Relaxed structures: Na(110) on ZrO2(001) (tetragonal zirconia structure)

The metal film is strained to fit the substrate, and the learned potential PET-MAD placed it. DFT then relaxed the substrate's upper half and the film's two nearest planes, with the rest of the film rigid.

The substrate's slab alone (64 O and 32 Zr atoms), relaxed in r2SCAN+rVV10:
96
Lattice="-7.187 0 0 -3.5935 -14.374 0 0 0 31.4255" pbc="T T F"
O -9.019 -10.782 5.5
O -5.426 -10.782 5.5
O -5.426 -7.189 5.5
O -1.832 -7.189 5.5
O -5.426 -3.595 5.5
O -1.832 -3.595 5.5
O -5.426 -0.002 5.5
O -1.832 -0.002 5.5
Zr -7.224 -10.782 6.444
Zr -3.631 -10.782 6.444
Zr -7.224 -7.189 6.444
Zr -3.631 -7.189 6.444
Zr -7.224 -3.595 6.444
Zr -3.631 -3.595 6.444
Zr -3.631 -0.002 6.444
Zr -0.037 -0.002 6.444
O -7.218 -12.579 7.387
O -3.624 -12.579 7.387
O -7.218 -8.985 7.387
O -3.624 -8.985 7.387
O -7.218 -5.392 7.387
O -3.624 -5.392 7.387
O -7.218 -1.798 7.387
O -3.624 -1.798 7.387
O -9.005 -10.782 8.101
O -5.412 -10.782 8.101
O -5.412 -7.188 8.101
O -1.818 -7.188 8.101
O -5.412 -3.595 8.101
O -1.819 -3.595 8.101
O -5.412 -0.001 8.101
O -1.819 -0.001 8.101
Zr -8.983 -12.578 9.085
Zr -5.389 -12.578 9.085
Zr -8.983 -8.985 9.085
Zr -5.389 -8.985 9.085
Zr -5.389 -5.391 9.085
Zr -1.796 -5.391 9.085
Zr -5.389 -1.798 9.085
Zr -1.796 -1.798 9.085
O -7.187 -12.577 10.118
O -3.594 -12.577 10.118
O -7.187 -8.984 10.118
O -3.594 -8.984 10.118
O -7.187 -5.39 10.118
O -3.594 -5.39 10.118
O -7.187 -1.797 10.118
O -3.594 -1.797 10.118
O -8.987 -10.784 10.737
O -5.393 -10.784 10.737
O -5.394 -7.19 10.737
O -1.8 -7.19 10.737
O -5.395 -3.596 10.737
O -1.801 -3.596 10.737
O -5.394 -0.003 10.737
O -1.8 -0.003 10.737
Zr -7.185 -10.792 11.733
Zr -3.592 -10.791 11.733
Zr -7.187 -7.198 11.733
Zr -3.593 -7.198 11.733
Zr -7.189 -3.605 11.733
Zr -3.595 -3.605 11.733
Zr -7.187 -0.011 11.733
Zr -3.593 -0.011 11.733
O -7.221 -12.588 12.702
O -3.627 -12.588 12.702
O -7.221 -8.994 12.703
O -3.629 -8.994 12.702
O -7.233 -5.401 12.703
O -3.64 -5.401 12.703
O -7.233 -1.807 12.703
O -3.639 -1.807 12.703
O -9.05 -10.791 13.447
O -5.457 -10.792 13.448
O -5.453 -7.198 13.447
O -1.859 -7.198 13.446
O -5.449 -3.604 13.445
O -1.856 -3.604 13.445
O -5.454 -0.011 13.446
O -1.86 -0.01 13.446
Zr -9.101 -12.588 14.381
Zr -5.508 -12.588 14.381
Zr -9.096 -8.995 14.381
Zr -5.502 -8.995 14.381
Zr -5.455 -5.401 14.379
Zr -1.861 -5.401 14.379
Zr -5.458 -1.807 14.379
Zr -1.865 -1.807 14.378
O -7.289 -12.588 15.314
O -3.695 -12.588 15.313
O -7.284 -8.995 15.314
O -3.69 -8.995 15.314
O -7.247 -5.399 15.313
O -3.653 -5.4 15.313
O -7.25 -1.806 15.312
O -3.657 -1.807 15.313

The strained film alone (32 Na atoms), relaxed in r2SCAN+rVV10:
32
Lattice="-7.187 0 0 -3.5935 -14.374 0 0 0 31.4255" pbc="T T F"
Na -3.43 -7.545 16.848
Na -7.087 -7.039 16.818
Na -4.881 -10.931 16.94
Na -6.213 -3.537 17.014
Na -0.158 -0.054 17.086
Na -8.459 -10.795 17.211
Na -2.606 -3.785 17.191
Na -3.74 -0.107 17.308
Na -4.331 -5.924 19.842
Na -6.825 -8.685 19.915
Na -9.433 -13.107 20.002
Na -5.965 -12.233 19.973
Na -3.123 -9.509 20.001
Na -8.009 -5.126 19.982
Na -5.007 -2.356 20
Na -1.546 -1.483 19.998
Na -4.193 -12.816 22.929
Na -8.235 -11.02 22.929
Na -5.091 -9.223 22.929
Na -1.947 -7.426 22.929
Na -5.989 -5.63 22.929
Na -2.845 -3.833 22.929
Na -6.888 -2.036 22.929
Na -3.743 -0.239 22.929
Na -9.358 -13.715 25.906
Na -6.214 -11.918 25.906
Na -3.07 -10.121 25.906
Na -7.112 -8.325 25.906
Na -3.968 -6.528 25.906
Na -8.011 -4.731 25.906
Na -4.866 -2.934 25.906
Na -1.722 -1.138 25.906

The substrate's slab alone (64 O and 32 Zr atoms), relaxed in r2SCAN+rVV10:
96
Lattice="-7.187 0 0 -3.5935 -14.374 0 0 0 31.4255" pbc="T T F"
O -9.019 -10.782 5.5
O -5.426 -10.782 5.5
O -5.426 -7.189 5.5
O -1.832 -7.189 5.5
O -5.426 -3.595 5.5
O -1.832 -3.595 5.5
O -5.426 -0.002 5.5
O -1.832 -0.002 5.5
Zr -7.224 -10.782 6.444
Zr -3.631 -10.782 6.444
Zr -7.224 -7.189 6.444
Zr -3.631 -7.189 6.444
Zr -7.224 -3.595 6.444
Zr -3.631 -3.595 6.444
Zr -3.631 -0.002 6.444
Zr -0.037 -0.002 6.444
O -7.218 -12.579 7.387
O -3.624 -12.579 7.387
O -7.218 -8.985 7.387
O -3.624 -8.985 7.387
O -7.218 -5.392 7.387
O -3.624 -5.392 7.387
O -7.218 -1.798 7.387
O -3.624 -1.798 7.387
O -9.005 -10.782 8.101
O -5.412 -10.782 8.101
O -5.412 -7.188 8.101
O -1.818 -7.188 8.101
O -5.412 -3.595 8.101
O -1.819 -3.595 8.101
O -5.412 -0.001 8.101
O -1.819 -0.001 8.101
Zr -8.983 -12.578 9.085
Zr -5.389 -12.578 9.085
Zr -8.983 -8.985 9.085
Zr -5.389 -8.985 9.085
Zr -5.389 -5.391 9.085
Zr -1.796 -5.391 9.085
Zr -5.389 -1.798 9.085
Zr -1.796 -1.798 9.085
O -7.187 -12.577 10.118
O -3.594 -12.577 10.118
O -7.187 -8.984 10.118
O -3.594 -8.984 10.118
O -7.187 -5.39 10.118
O -3.594 -5.39 10.118
O -7.187 -1.797 10.118
O -3.594 -1.797 10.118
O -8.985 -10.781 10.73
O -5.391 -10.781 10.73
O -5.391 -7.187 10.73
O -1.798 -7.187 10.73
O -5.391 -3.594 10.73
O -1.798 -3.594 10.73
O -5.391 0 10.73
O -1.798 0 10.73
Zr -7.188 -10.786 11.728
Zr -3.595 -10.786 11.728
Zr -7.188 -7.193 11.728
Zr -3.595 -7.193 11.728
Zr -7.188 -3.599 11.728
Zr -3.595 -3.599 11.728
Zr -3.595 -0.006 11.728
Zr -0.001 -0.006 11.728
O -7.192 -12.583 12.699
O -3.599 -12.583 12.699
O -7.192 -8.989 12.699
O -3.599 -8.989 12.699
O -7.192 -5.396 12.699
O -3.599 -5.396 12.699
O -7.192 -1.802 12.699
O -3.599 -1.802 12.699
O -8.995 -10.787 13.439
O -5.401 -10.787 13.439
O -5.401 -7.193 13.439
O -1.808 -7.193 13.439
O -5.401 -3.6 13.439
O -1.808 -3.6 13.439
O -5.401 -0.006 13.439
O -1.808 -0.006 13.439
Zr -9.003 -12.584 14.374
Zr -5.41 -12.584 14.374
Zr -9.004 -8.99 14.374
Zr -5.41 -8.99 14.374
Zr -5.41 -5.396 14.374
Zr -1.817 -5.396 14.374
Zr -5.41 -1.803 14.374
Zr -1.817 -1.803 14.374
O -7.205 -12.584 15.314
O -3.611 -12.584 15.314
O -7.205 -8.99 15.314
O -3.611 -8.99 15.314
O -7.205 -5.397 15.314
O -3.611 -5.397 15.314
O -7.205 -1.803 15.314
O -3.611 -1.803 15.314

The strained film alone (32 Na atoms), relaxed in r2SCAN+rVV10:
32
Lattice="-7.187 0 0 -3.5935 -14.374 0 0 0 31.4255" pbc="T T F"
Na -4.302 -13.52 17.528
Na -8.344 -11.723 17.528
Na -5.2 -9.927 17.528
Na -2.056 -8.13 17.528
Na -6.098 -6.333 17.528
Na -2.954 -4.536 17.528
Na -6.997 -2.74 17.528
Na -3.852 -0.943 17.528
Na -6.326 -12.615 20.377
Na -3.182 -10.819 20.377
Na -7.224 -9.022 20.377
Na -4.08 -7.225 20.377
Na -8.123 -5.428 20.377
Na -4.978 -3.632 20.377
Na -1.834 -1.835 20.377
Na -5.877 -0.038 20.377
Na -4.301 -13.515 23.329
Na -8.344 -11.718 23.329
Na -5.2 -9.921 23.329
Na -2.055 -8.125 23.329
Na -6.098 -6.328 23.329
Na -2.954 -4.531 23.329
Na -6.996 -2.735 23.329
Na -3.852 -0.938 23.329
Na -6.323 -12.617 26.305
Na -3.178 -10.82 26.305
Na -7.221 -9.023 26.305
Na -4.077 -7.226 26.305
Na -8.119 -5.43 26.305
Na -4.975 -3.633 26.305
Na -1.831 -1.836 26.305
Na -5.873 -0.039 26.305
